Relaxed structures from a DFT study of La on Zn's site in Zn2SnO4 (P4122)

They can include metastable forms and reference structures, such as a clean host or a free molecule. Learned potentials proposed many of the starting structures, and made any amorphous part.

A periodic cell (LaO64Sn16Zn31, net moment 1 μB), relaxed in DD-RSH-CAM:
112
Lattice="6.133 6.133 -8.6148 6.133 -6.133 -8.6148 -6.133 6.133 -8.6148" pbc="T T T"
O 6.047 4.572 -23.64
O 4.544 3.204 -21.651
O 4.57 6.049 -21.599
Zn 6.091 4.629 -21.501
Sn 3.067 4.695 -21.534
O 7.736 3.143 -21.416
Zn 4.558 7.688 -20.455
O 2.93 4.549 -19.489
Sn 7.571 3.046 -19.37
O 6.209 4.527 -19.41
O 2.933 1.594 -19.331
O 6.208 1.57 -19.338
O 9.054 1.574 -19.292
O 2.93 7.732 -19.284
Zn 4.576 4.592 -18.308
O 7.703 0.075 -17.286
Sn 9.179 1.438 -17.254
Sn 3.124 1.45 -17.322
O 1.617 2.918 -17.335
O 7.707 2.922 -17.332
O 1.581 6.23 -17.289
O 1.597 9.064 -17.342
O 1.599 0.115 -17.245
O 4.582 0.079 -17.216
O 10.66 0.076 -17.215
Zn 6.15 1.385 -17.23
O 4.569 2.948 -17.156
O 4.56 6.228 -17.182
Sn 3.07 7.586 -17.235
Zn 1.546 4.604 -16.184
Zn 7.672 4.589 -16.178
Zn 1.554 10.691 -16.171
O -0.281 1.558 -15.269
O 3.365 1.554 -15.289
O 9.276 1.603 -15.207
O 3.217 7.72 -15.186
Zn 4.776 -0.007 -15.095
Zn 10.761 -0.04 -15.123
O 6.071 1.59 -15.134
Sn 4.739 3.096 -15.107
Zn -1.376 6.14 -15.086
Zn 4.748 6.157 -15.083
O -0.08 7.713 -15.137
Sn -1.439 9.201 -15.091
O 6.043 -1.571 -15.015
O 9.336 -1.588 -14.973
O -0.092 4.506 -15.041
O 3.176 4.489 -14.962
O 6.055 4.589 -15.025
O 3.191 -1.6 -14.946
La 1.524 1.522 -14.009
Zn 7.676 1.559 -13.994
Zn 1.558 7.677 -14.015
O -1.601 3.194 -13.064
O 4.579 -2.964 -13.025
O 4.505 -0.091 -12.969
O 4.488 3.175 -13.048
O -1.573 6.045 -12.995
O 4.588 6.056 -12.986
Sn 3.106 -1.556 -12.877
Zn 6.139 -1.377 -12.924
O 7.712 -0.079 -12.872
Sn 3.095 4.74 -12.903
Zn -0.009 4.776 -12.913
Zn 6.157 4.751 -12.928
O 1.589 6.071 -12.877
O 7.732 -2.918 -12.825
O 7.719 3.218 -12.825
O 1.557 -0.281 -12.74
O 1.554 3.365 -12.72
Zn -1.534 7.679 -11.873
Zn 4.603 1.547 -11.826
Zn 4.588 7.671 -11.832
O -3.203 4.548 -10.878
O 2.947 4.569 -10.854
Sn 7.583 -3.056 -10.779
O 2.944 -1.643 -10.842
O 6.224 -1.572 -10.826
Zn 7.534 0.004 -10.771
O 0.114 1.599 -10.764
Sn 7.586 3.071 -10.776
O 0.078 4.583 -10.794
O 6.228 4.561 -10.828
Zn 1.385 6.15 -10.78
O 6.233 -4.556 -10.725
Zn 1.378 -0.037 -10.704
O 2.917 1.618 -10.674
O 6.23 1.582 -10.722
Sn 1.449 3.125 -10.687
Zn 4.589 -1.543 -9.697
Zn -1.554 4.579 -9.697
Zn 4.591 4.576 -9.702
Zn 6.095 -4.752 -8.69
O 1.577 0.1 -8.67
O 1.593 2.933 -8.678
O 4.491 -3.189 -8.553
O 4.56 0.091 -8.569
Zn -0.003 1.404 -8.617
Zn 6.136 1.403 -8.624
Sn 3.076 1.451 -8.616
O -1.586 2.931 -8.517
O 4.548 2.931 -8.521
Zn 1.545 4.598 -7.524
O 3.214 1.601 -6.57
Sn 4.578 -3.027 -6.518
O -0.077 1.59 -6.521
Sn -1.441 3.068 -6.47
O 3.169 -1.554 -6.369
Zn 1.558 1.559 -5.391
Sn 3.067 -1.44 -4.31
O 1.59 -0.075 -4.259
Zn 1.403 -0.003 -2.162
